Relaxed structures from a DFT study of these cases:
- the reaction Al(acac)2* + Hacac(g) → Al(acac)3* + H* (on O) at a top Al atom (originally bonded to 3 O) on bare amorphous Al2O3
- the reaction Al(acac)3* + 3 H* (on O) → Al vacancy holding 3 H + Al(acac)3(g) at a top Al atom (originally bonded to 3 O) on bare amorphous Al2O3
- the reaction Al* + 3 Hacac(g) → Al vacancy holding 3 H + Al(acac)3(g) at a top Al atom (originally bonded to 3 O) on bare amorphous Al2O3
- a top Al atom (originally bonded to 3 O) carrying 2 acac (the surface has 2 H on its O atoms) on bare amorphous Al2O3
- a top Al atom (originally bonded to 3 O) carrying 3 acac (the surface has 3 H on its O atoms) on bare amorphous Al2O3

They can include metastable forms and reference structures, such as a clean host or a free molecule. Learned potentials proposed many of the starting structures, and made any amorphous part.

A slab (Al36C15H30O63), relaxed in r2SCAN+rVV10 with the first 52 atoms held:
144
Lattice="10.3634 0 0 -0.0736 10.699 0 0 0 30" pbc="T T F"
H 0.559 4.656 6
H 9.607 0.713 6.199
H 5.632 10.403 6.731
O 0.467 5.129 6.829
O 9.748 10.666 6.761
H 9.216 6.821 7.071
O 5.081 10.394 7.52
H 5.85 3.325 7.611
H 1.074 0.032 7.696
O 8.667 6.339 7.703
O 9.895 2.857 7.856
O 7.309 9.059 7.923
O 7.394 1.112 8.008
O 5.21 2.731 8.013
O 2.407 3.369 8.13
Al 9.449 4.684 8.081
Al 1.776 5.05 8.104
O 2.843 6.349 8.106
Al 8.641 10.293 8.097
O 1.708 0.529 8.281
Al 1.059 2.227 8.485
Al 5.694 1.061 8.626
O 7.882 4.029 8.639
O 9.609 8.793 8.656
Al 8.473 2.212 8.85
Al 5.698 9.097 8.78
Al 8.071 7.672 8.858
O 3.776 9.044 9.201
Al 3.864 3.176 9.336
O 0.419 4.942 9.326
O 9.387 0.712 9.424
Al 3.141 7.388 9.432
O 4.031 1.361 9.509
O 6.329 7.542 9.528
Al 2.936 10.63 9.5
O 5.972 10.427 9.972
Al 6.879 4.149 10.114
O 0.801 2.328 10.245
O 5.134 4.168 10.174
Al 10.305 8.272 10.16
O 1.593 7.613 10.329
O 9.011 7.104 10.36
O 7.605 2.534 10.503
O 2.728 4.054 10.619
Al 0.226 0.58 10.739
O 4.096 6.629 10.674
Al 0.954 4.024 10.781
O 1.936 10.629 10.955
O 7.274 5.504 11.122
Al 5.875 6.843 11.183
O 9.971 9.604 11.252
Al 4.009 4.947 11.604
Al 5.869 10.153 11.703
Al 8.925 6.042 11.79
O 10.161 4.663 11.947
Al 8.094 1.863 12.048
O 9.789 1.415 12.125
Al 1.815 7.178 12.06
O 6.266 8.411 12.144
O 0.071 7.335 12.528
O 7.181 0.424 12.566
O 2.451 5.626 12.65
O 5.211 5.948 12.628
O 4.34 10.522 12.594
Al 2.451 10.37 12.663
O 4.536 3.482 12.751
O 2.608 8.478 12.938
Al 10.009 9.031 12.935
O 2.202 1.476 13.291
O 7.611 2.866 13.436
O 0.815 10.209 13.499
Al 0.388 1.289 13.637
O 8.56 5.663 13.595
Al 10.001 4.62 13.742
Al 3.401 2.612 13.811
Al 6.876 8.383 13.818
O 8.486 9.083 13.83
Al 5.916 3.144 13.908
Al 7.801 0.061 14.313
O 10.297 3.004 14.279
Al 5.13 6.037 14.331
Al 4.796 0.005 14.368
Al 2.418 5.348 14.414
O 4.837 1.769 14.541
O 6.221 9.818 14.643
O 9.338 0.823 14.656
Al 2.775 8.328 14.711
O 0.71 5.592 14.798
O 6.492 7.032 14.815
O 2.871 3.808 14.919
O 5.992 4.611 14.922
O 3.559 6.658 14.932
H 0.555 6.566 14.952
Al 7.624 5.565 15.121
O 3.48 9.822 15.15
Al 8.756 2.48 15.16
O 1.182 8.029 15.391
O 7.259 1.432 15.53
O 8.34 4.094 15.883
H 0.7 0.314 16.163
H 1.601 1.839 16.175
O 8.626 6.652 16.24
H 1.038 7.972 16.341
H 9.13 9.434 16.336
H 6.799 1.483 16.373
C 1.144 1.071 16.814
H 4.319 2.191 16.83
H 7.509 8.898 16.784
O 9.473 2.304 17.052
C 9.063 7.463 17.102
C 8.556 8.877 17.086
H 1.925 0.613 17.417
C 0.114 1.744 17.648
Al 8.482 3.87 17.699
O 6.849 2.831 17.784
O 10.123 4.767 17.828
C 4.571 2.217 17.897
H 2.336 5.41 17.952
C 10.099 7.137 17.991
H 5.874 7.491 17.987
H 8.685 9.37 18.049
C 5.669 3.213 18.082
H 4.906 1.22 18.187
C 0.295 5.86 18.161
O 7.551 5.338 18.337
H 3.671 2.492 18.446
C 5.358 4.507 18.513
H 0.182 7.952 18.548
C 6.311 5.514 18.588
H 4.329 4.743 18.739
C 1.669 5.741 18.756
C 5.91 6.918 18.919
C 0.247 1.793 19.032
H 2.043 6.68 19.158
H 4.93 6.967 19.389
H 1.068 1.251 19.479
O 8.801 3.249 19.465
H 1.682 4.963 19.522
H 6.664 7.38 19.558
C 9.733 2.495 19.874
C 9.88 2.384 21.362
H 0.335 1.731 21.655
H 8.945 2.007 21.781
H 10.033 3.38 21.782
